Relaxed point defects in Al2SnO5 (Cmcm)

Each is one defect in a periodic cell, named by the atoms that it adds and removes. Nearby atoms may have rearranged, and its site needn't be the most stable one. Unless it was free, the lattice is the bulk crystal's, which may come from another functional.

Sc in place of one Sn atom (Al20O50ScSn9, charge -1), loosely relaxed in r2SCAN:
80
Lattice="0 -9.5708 0 0 0 10.0575 -9.0923 -4.7854 0" pbc="T T T"
Al -7.295 -8.26 0.54
Al -3.641 -8.27 0.533
Al -0.001 -8.288 0.533
Al -5.453 -3.485 0.53
O -9.087 -7.759 0.58
O -5.456 -7.751 0.641
Al -1.797 -3.468 0.556
O -3.645 -2.966 0.636
O -7.271 -12.538 0.657
O -1.823 -7.752 0.656
O -7.28 -9.989 1.097
O -3.654 -9.988 1.105
O -9.086 -5.184 1.115
O -5.445 -5.203 1.105
O -1.811 -5.204 1.101
O -5.442 -12.231 2.516
Sn -7.262 -11.358 2.51
Sn -3.608 -11.372 2.512
O -7.259 -7.5 2.527
O -3.651 -7.446 2.512
O -0.001 -7.43 2.513
Sn -5.482 -6.586 2.514
Sn -1.831 -6.572 2.516
O -1.831 -2.713 2.491
Sc 0 -1.787 2.51
O -7.281 -9.991 3.924
O -3.647 -9.989 3.92
O -5.441 -5.203 3.921
O -1.81 -5.202 3.931
O -0.004 -0.399 3.908
O -7.27 -12.538 4.369
O -5.451 -7.752 4.39
O -1.823 -7.751 4.369
O -3.636 -2.967 4.383
O -0.004 -2.971 4.443
Al -7.297 -8.257 4.469
Al -3.64 -8.27 4.495
Al -0.001 -8.289 4.492
Al -5.451 -3.484 4.492
Al -1.797 -3.473 4.489
Al -0.001 -1.309 5.504
Al -7.275 -10.864 5.558
Al -3.636 -10.875 5.554
Al -5.455 -6.092 5.555
Al -1.817 -6.08 5.563
O -5.457 -11.384 5.688
O -7.265 -6.583 5.692
O -3.632 -6.598 5.691
O 0 -6.595 5.69
O -1.831 -1.801 5.693
O -3.635 -9.155 6.129
O -0.002 -9.16 6.133
O -7.254 -9.147 6.124
O -5.452 -4.369 6.127
O -1.84 -4.365 6.134
O -7.275 -11.697 7.538
Sn -7.277 -7.776 7.538
Sn -3.638 -7.785 7.542
Sn -0.001 -7.793 7.541
O -5.451 -6.907 7.538
O -1.818 -6.911 7.542
Sn -5.454 -2.998 7.541
Sn -1.814 -2.99 7.546
O -3.64 -2.122 7.545
O 0.001 -2.136 7.543
O -7.253 -9.15 8.95
O 0 -9.161 8.95
O -3.638 -9.154 8.955
O -5.458 -4.37 8.953
O -1.837 -4.362 8.959
O -5.462 -11.385 9.391
O -7.261 -6.585 9.387
O -3.634 -6.599 9.394
O 0 -6.595 9.392
O -1.829 -1.798 9.394
Al -7.275 -10.865 9.521
Al -3.639 -10.877 9.529
Al -5.455 -6.09 9.529
Al -1.817 -6.077 9.525
Al -9.09 -6.096 9.577

Sc in place of one Sn atom (Al20O50ScSn9, charge +1), loosely relaxed in r2SCAN:
80
Lattice="0 -9.5708 0 0 0 10.0575 -9.0923 -4.7854 0" pbc="T T T"
Al -7.246 -8.258 0.524
Al -3.635 -8.275 0.534
Al -5.46 -3.489 0.531
Al -1.849 -3.47 0.536
Al 0 -8.15 0.631
O -5.447 -7.741 0.613
O -9.087 -7.637 0.576
O -3.654 -2.956 0.608
O -7.264 -12.528 0.695
O -1.828 -7.747 0.696
O -7.289 -9.965 1.085
O -3.644 -9.993 1.098
O -5.455 -5.207 1.098
O -1.806 -5.182 1.087
O -9.07 -4.899 1.758
O -5.425 -12.233 2.517
Sn -3.616 -11.357 2.513
Sn -7.215 -11.305 2.513
O -7.23 -7.544 2.527
O -3.667 -7.449 2.511
O 0.001 -7.228 2.514
Sn -5.477 -6.573 2.513
Sn -1.876 -6.521 2.516
O -1.863 -2.76 2.497
Sc -0.001 -2.007 2.513
O -0.025 -0.113 3.267
O -7.286 -9.967 3.941
O -3.638 -9.993 3.929
O -5.45 -5.208 3.928
O -1.803 -5.18 3.943
O -7.266 -12.534 4.329
O -1.83 -7.744 4.333
Al -0.001 -8.15 4.394
O -5.44 -7.741 4.418
O -3.645 -2.957 4.413
O -0.006 -2.851 4.45
Al -7.244 -8.255 4.493
Al -3.634 -8.275 4.495
Al -5.458 -3.488 4.49
Al -1.847 -3.473 4.504
Al -7.291 -10.884 5.553
Al -3.666 -10.874 5.566
Al -5.425 -6.089 5.565
Al -1.801 -6.099 5.555
O -5.488 -11.38 5.706
O 0 -6.66 5.672
O -7.26 -6.598 5.725
O -3.603 -6.592 5.71
O -1.836 -1.813 5.734
Al -0.002 -1.474 5.756
O -0.003 -9.257 5.93
O -7.308 -9.167 6.126
O -3.632 -9.158 6.129
O -5.461 -4.372 6.126
O -1.787 -4.384 6.133
O -7.332 -11.786 7.538
Sn -0.001 -7.951 7.54
Sn -7.203 -7.826 7.538
Sn -3.617 -7.793 7.542
O -1.763 -7.002 7.543
O -5.424 -6.908 7.539
Sn -5.479 -3.008 7.541
Sn -1.89 -3.042 7.546
O -0.001 -2.182 7.543
O -3.671 -2.124 7.545
O -7.306 -9.168 8.952
O -3.633 -9.157 8.956
O -5.464 -4.372 8.955
O -1.786 -4.382 8.96
O -9.091 -14.042 9.153
Al 0.001 -1.474 9.328
O -5.491 -11.378 9.373
O 0 -6.66 9.412
O -7.257 -6.599 9.351
O -3.605 -6.594 9.377
O -1.834 -1.812 9.358
Al -7.292 -10.883 9.53
Al -3.669 -10.875 9.518
Al -5.427 -6.088 9.519
Al -1.801 -6.099 9.533

Sc in place of one Sn atom (Al20O50ScSn9, atomic moments summing to 0.9 μB), loosely relaxed in r2SCAN:
80
Lattice="0 -9.5708 0 0 0 10.0575 -9.0923 -4.7854 0" pbc="T T T"
Al -3.64 -8.275 0.533
Al -0.002 -8.24 0.548
Al -5.454 -3.489 0.535
Al -1.822 -3.477 0.546
Al -7.271 -8.262 0.552
O -5.448 -7.751 0.636
O -3.645 -2.966 0.636
O -0.002 -2.964 0.595
O -7.268 -12.538 0.661
O -1.826 -7.749 0.658
O -7.282 -9.99 1.097
O -3.646 -9.991 1.103
O -5.445 -5.206 1.104
O -1.81 -5.203 1.096
O -0.009 -0.37 1.148
O -5.448 -12.238 2.514
Sn -7.262 -11.35 2.514
Sn -3.622 -11.368 2.513
O -7.25 -7.507 2.511
O -3.643 -7.452 2.513
O 0 -7.427 2.512
Sn -5.47 -6.583 2.513
Sn -1.83 -6.565 2.513
O -1.842 -2.721 2.518
Sc 0 -1.85 2.512
O -7.284 -9.989 3.931
O -3.647 -9.992 3.923
O -9.084 -5.158 3.876
O -5.444 -5.206 3.922
O -1.808 -5.204 3.93
O -7.269 -12.536 4.367
O -5.448 -7.751 4.389
O -1.824 -7.752 4.367
O -9.091 -7.75 4.431
O -3.647 -2.966 4.392
Al -7.269 -8.261 4.476
Al -3.639 -8.275 4.494
Al 0 -8.243 4.481
Al -5.454 -3.489 4.491
Al -1.823 -3.476 4.476
Al -0.002 -1.344 5.539
Al -7.274 -10.869 5.563
Al -3.642 -10.874 5.558
Al -5.452 -6.087 5.557
Al -1.82 -6.082 5.563
O -5.463 -11.375 5.701
O -7.268 -6.59 5.681
O -3.631 -6.592 5.7
O -0.001 -6.614 5.693
O -1.825 -1.805 5.68
O -3.629 -9.152 6.13
O 0 -9.186 6.107
O -7.273 -9.148 6.129
O -5.466 -4.366 6.129
O -1.82 -4.363 6.128
O -7.286 -11.708 7.542
Sn -7.272 -7.78 7.542
Sn -3.642 -7.781 7.542
Sn -0.001 -7.804 7.542
O -5.459 -6.905 7.542
O -1.81 -6.924 7.543
Sn -5.454 -2.995 7.542
Sn -1.821 -2.995 7.541
O -3.635 -2.122 7.541
O 0 -2.132 7.54
O -3.631 -9.152 8.954
O -0.002 -9.186 8.979
O -7.274 -9.148 8.956
O -5.465 -4.366 8.955
O -1.821 -4.364 8.954
O -5.463 -11.376 9.383
O -7.27 -6.59 9.403
O -3.632 -6.591 9.383
O 0 -6.613 9.393
O -1.825 -1.806 9.401
Al -7.273 -10.868 9.522
Al -3.641 -10.873 9.526
Al -5.452 -6.088 9.526
Al -1.82 -6.083 9.521
Al -0.002 -1.344 9.549

Sc in place of one Sn atom (Al20O50ScSn9, charge +2, atomic moments summing to 0.9 μB), loosely relaxed in r2SCAN:
80
Lattice="0 -9.5708 0 0 0 10.0575 -9.0923 -4.7854 0" pbc="T T T"
Al -7.226 -8.261 0.517
Al -3.634 -8.282 0.535
Al -5.46 -3.499 0.535
Al -1.867 -3.473 0.523
Al 0.001 -8.065 0.583
O -5.439 -7.74 0.61
O -9.088 -7.638 0.577
O -3.661 -2.956 0.61
O -7.276 -12.559 0.712
O -1.814 -7.775 0.714
O -7.282 -9.972 1.074
O -3.637 -10.001 1.1
O -5.465 -5.215 1.099
O -1.81 -5.187 1.077
O -9.086 -4.86 1.821
O -5.435 -12.248 2.517
O -9.091 -12.003 2.516
Sn -3.63 -11.367 2.513
Sn -7.21 -11.295 2.513
O -7.224 -7.556 2.522
O -3.66 -7.46 2.511
Sn -5.463 -6.581 2.513
Sn -1.882 -6.512 2.515
O -1.868 -2.769 2.506
Sc 0 -2.104 2.514
O -0.001 -0.073 3.207
O -3.634 -10.002 3.927
O -5.463 -5.216 3.926
O -7.28 -9.973 3.952
O -1.809 -5.189 3.954
O -7.276 -12.56 4.318
O -1.816 -7.782 4.309
Al 0 -8.065 4.443
O -5.435 -7.74 4.419
O -3.656 -2.957 4.415
O -0.004 -2.853 4.45
Al -7.226 -8.259 4.505
Al -3.634 -8.285 4.491
Al -5.458 -3.499 4.487
Al -1.867 -3.475 4.51
Al -7.284 -10.868 5.579
Al -3.674 -10.877 5.57
Al -5.418 -6.093 5.568
Al -1.807 -6.077 5.584
O -5.501 -11.382 5.708
O -7.263 -6.598 5.728
O -3.587 -6.599 5.703
O -0.003 -6.637 5.668
O -1.833 -1.813 5.73
Al -0.002 -1.484 5.78
O -0.003 -9.253 5.915
O -7.309 -9.157 6.134
O -3.627 -9.161 6.126
O -5.462 -4.375 6.124
O -1.79 -4.37 6.138
O -7.341 -11.79 7.537
Sn -0.002 -7.968 7.542
Sn -7.183 -7.816 7.539
Sn -3.61 -7.804 7.541
O -1.755 -7.002 7.542
O -5.409 -6.898 7.538
Sn -5.483 -3.016 7.539
Sn -1.912 -3.031 7.545
O -0.002 -2.168 7.542
O -3.682 -2.112 7.544
O -7.304 -9.157 8.947
O -3.626 -9.16 8.959
O -5.465 -4.375 8.957
O -1.79 -4.372 8.952
O -0.001 -9.254 9.17
Al 0 -1.485 9.304
O -5.504 -11.383 9.374
O -7.26 -6.598 9.351
O -3.592 -6.6 9.382
O 0 -6.637 9.414
O -1.832 -1.815 9.359
Al -7.285 -10.865 9.504
Al -3.676 -10.877 9.515
Al -5.42 -6.091 9.515
Al -1.809 -6.08 9.507
